Relaxed surfaces of Pt2Au3Ag (Cmcm)

Miller indices refer to the conventional cell with roughly a = 2.8 Å, b = 14.9 Å, c = 9.4 Å. A slab's termination, or an adsorbate's site, needn't be the most stable one. Unless it was free, the lattice is the bulk crystal's, which may come from another functional.

A (001) slab (4 Ag, 12 Au and 8 Pt atoms), relaxed in r2SCAN+rVV10 with the first 12 atoms held:
24
Lattice="2.828 0 0 1.414 7.3656 0 0 0 30.9732" pbc="T T F"
Au 2.828 1.615 11.925
Pt 1.414 4.056 11.925
Ag 2.828 6.533 11.925
Pt 0 0 14.287
Au 1.414 2.436 14.323
Au 2.828 4.929 14.252
Ag 1.414 0.833 16.65
Pt 2.828 3.31 16.65
Au 1.414 5.75 16.65
Pt 0 0 19.012
Au 1.414 2.436 18.977
Au 2.828 4.929 19.048
Ag 1.414 0.893 7.13
Au 1.414 5.748 7.185
Pt 2.828 3.35 7.28
Pt 2.828 0.012 9.524
Au 1.414 2.433 9.539
Au 2.828 4.947 9.623
Au 2.828 1.608 21.354
Pt 1.414 4.046 21.384
Ag 2.828 6.524 21.37
Pt 2.828 0.049 23.705
Au 2.828 4.992 23.737
Au 1.414 2.457 23.787

A (010) slab (4 Ag, 12 Au and 8 Pt atoms), relaxed in r2SCAN+rVV10:
24
Lattice="2.828 0 0 0 9.4499 0 0 0 28.385" pbc="T T F"
Pt 0 2.362 7.514
Au 1.414 0.057 8.044
Au 1.414 4.668 8.044
Au 0 7.087 8.681
Ag 1.414 2.362 9.894
Pt 0 4.76 10.495
Pt 0 9.414 10.495
Ag 1.414 7.087 11.212
Au 0 2.362 12.273
Au 1.414 4.773 12.935
Au 1.414 9.402 12.935
Pt 0 7.087 13.704
Pt 1.414 2.362 14.681
Au 0 0.048 15.45
Au 0 4.677 15.45
Au 1.414 7.087 16.112
Ag 0 2.362 17.173
Pt 1.414 0.035 17.89
Pt 1.414 4.689 17.89
Ag 0 7.087 18.491
Au 1.414 2.362 19.704
Au 0 4.781 20.341
Au 0 9.393 20.341
Pt 1.414 7.087 20.871

A (130) slab (10 Ag, 30 Au and 20 Pt atoms), relaxed in r2SCAN+rVV10 with the first 18 atoms held:
60
Lattice="8.4998 0 0 0 9.4499 0 0 0 25.8217" pbc="T T F"
Ag 2.838 7.087 11.27
Au 5.666 7.087 11.266
Pt 8.486 7.087 11.259
Au 1.455 2.362 12.105
Ag 4.282 2.362 12.101
Pt 7.134 2.362 12.112
Pt 2.854 0 12.911
Au 5.671 0.036 12.901
Pt 2.854 4.725 12.911
Au 5.671 4.689 12.901
Au 0.038 4.761 12.92
Au 0.038 9.414 12.92
Ag 1.427 7.087 13.72
Au 4.254 7.087 13.717
Pt 7.075 7.087 13.71
Au 0.043 2.362 14.555
Ag 2.871 2.362 14.552
Pt 5.722 2.362 14.563
Au 4.227 2.362 7.331
Ag 7.06 2.362 7.28
Pt 1.366 2.362 7.477
Au 2.807 4.748 7.941
Au 8.465 4.728 7.933
Au 2.807 9.427 7.941
Au 8.465 9.447 7.933
Pt 5.602 0.019 8.082
Pt 5.602 4.706 8.082
Au 7.021 7.087 8.543
Pt 1.326 7.087 8.743
Ag 4.19 7.087 8.658
Ag 5.697 2.362 9.724
Pt 0.005 2.362 9.761
Au 2.862 2.362 9.764
Au 7.09 4.746 10.441
Au 7.09 9.429 10.441
Au 1.444 4.795 10.452
Pt 4.248 4.759 10.467
Au 1.444 9.379 10.452
Pt 4.248 9.416 10.467
Pt 1.461 0.034 15.354
Au 7.119 0.021 15.38
Au 4.265 0.07 15.369
Pt 1.461 4.691 15.354
Au 4.265 4.654 15.369
Au 7.119 4.704 15.38
Ag 0.012 7.087 16.098
Au 2.847 7.087 16.057
Pt 5.704 7.087 16.061
Pt 4.383 2.362 17.079
Ag 1.519 2.362 17.164
Au 7.187 2.362 17.278
Pt 0.106 4.744 17.739
Pt 0.106 9.431 17.739
Au 2.902 0.023 17.88
Au 5.744 0.003 17.888
Au 2.902 4.702 17.88
Au 5.744 4.722 17.888
Pt 4.343 7.087 18.345
Au 1.482 7.087 18.491
Ag 7.149 7.087 18.541

A (011) slab (6 Ag, 18 Au and 12 Pt atoms), relaxed in r2SCAN+rVV10:
36
Lattice="2.828 0 0 0 17.5017 0 0 0 25.4315" pbc="T T F"
Ag 0 5.67 7.241
Au 0 1.624 7.547
Au 1.414 10.304 7.558
Au 0 15.002 7.691
Pt 1.414 7.712 8.526
Pt 0 12.415 8.619
Pt 1.414 3.706 8.681
Pt 1.414 17.104 8.837
Au 0 9.693 9.941
Au 0 5.717 10.046
Au 1.414 14.409 10.072
Ag 0 1.696 10.295
Ag 1.414 11.827 11.111
Au 0 16.584 11.31
Au 1.414 7.734 11.503
Au 1.414 3.728 11.63
Pt 0 13.932 12.481
Pt 1.414 1.097 12.716
Pt 0 9.848 12.716
Pt 0 5.764 12.95
Au 1.414 15.968 13.802
Au 1.414 11.963 13.929
Au 0 3.112 14.121
Ag 1.414 7.869 14.32
Ag 0 0.498 15.137
Au 1.414 5.287 15.36
Au 0 13.979 15.385
Au 0 10.003 15.491
Pt 1.414 2.592 16.594
Pt 0 7.282 16.812
Pt 1.414 15.99 16.751
Pt 1.414 11.984 16.905
Au 0 4.694 17.74
Au 0 0.57 17.884
Au 1.414 9.393 17.874
Ag 0 14.026 18.191
